Relaxed structures: In0.5Al0.5As/In0.0625Al0.9375As on InP(001)

Each layer is strained to the substrate's lattice, and an alloy is one quasirandom cell.

A superlattice of the two layers (Al34As48In14), relaxed in r2SCAN:
96
Lattice="8.3226 0 0 0 8.3226 0 0 0 34.0251" pbc="T T T"
Al 4.177 4.176 0.718
Al 8.304 4.178 0.679
Al 4.179 8.306 0.695
In 8.299 8.309 0.72
As 2.072 4.164 2.002
As 2.195 0.002 2.117
As 6.247 4.254 2.083
As 6.12 8.232 2.198
In 2.12 2.121 3.637
In 6.208 2.117 3.63
In 2.116 6.207 3.636
Al 6.21 6.207 3.598
As 8.206 6.24 5.017
As 0 2.077 5.147
As 4.285 6.125 5.132
As 4.166 2.187 5.263
Al 4.196 4.196 6.656
In 8.281 4.199 6.656
In 4.199 8.281 6.652
In 8.28 8.28 6.655
As 2.186 4.278 8.064
As 6.127 4.165 8.183
As 2.078 8.216 8.177
As 6.24 0.001 8.295
In 2.116 2.117 9.577
Al 6.209 2.113 9.584
Al 2.113 6.212 9.57
Al 6.211 6.214 9.577
As 8.322 6.123 10.872
As 8.214 2.192 10.988
As 4.163 6.248 10.983
As 4.275 2.074 11.099
Al 4.191 4.195 12.379
Al 8.285 4.197 12.398
Al 4.195 8.287 12.415
In 8.283 8.284 12.382
As 2.092 4.167 13.666
As 2.173 -0.001 13.787
As 6.221 4.285 13.794
As 6.143 8.207 13.914
In 2.124 2.124 15.301
In 6.203 2.121 15.302
In 2.12 6.203 15.311
Al 6.205 6.206 15.342
As 8.232 6.133 16.735
As 0.002 2.186 16.813
As 4.163 2.093 16.944
As 4.254 6.223 16.865
Al 8.308 4.178 18.227
Al 4.178 8.305 18.239
In 8.309 8.301 18.212
Al 4.177 4.175 18.263
As 2.074 4.18 19.599
As 6.251 4.164 19.633
As 2.173 8.306 19.668
As 6.151 8.319 19.702
Al 2.092 2.094 20.975
Al 6.232 2.094 21.009
Al 2.093 6.229 21.006
Al 6.232 6.229 21.016
As 0.009 2.079 22.343
As 4.154 2.09 22.362
As 0.004 6.244 22.356
As 4.16 6.232 22.376
Al 0.004 0.002 23.717
Al 4.159 0.002 23.721
Al 0.004 4.159 23.713
Al 4.159 4.158 23.717
As 2.079 0 25.087
As 6.245 0.001 25.082
As 2.091 4.161 25.067
As 6.233 4.16 25.063
Al 2.094 2.091 26.432
Al 6.23 2.091 26.432
Al 2.094 6.231 26.433
Al 6.23 6.231 26.433
As 0.001 2.174 27.746
As 4.161 2.072 27.815
As 0.002 6.149 27.751
As 4.16 6.25 27.82
In 0.004 0.003 29.217
Al 4.159 0.003 29.208
Al 0.003 4.158 29.197
Al 4.159 4.158 29.168
As 6.224 4.158 30.541
As 2.1 4.153 30.556
As 2.184 0.008 30.681
As 6.14 0.003 30.667
Al 6.209 6.208 31.946
Al 2.116 2.114 31.989
Al 6.21 2.114 31.957
Al 2.114 6.209 31.954
As 8.32 6.151 33.238
As 8.307 2.172 33.273
As 4.182 2.099 33.387
As 4.165 6.222 33.352
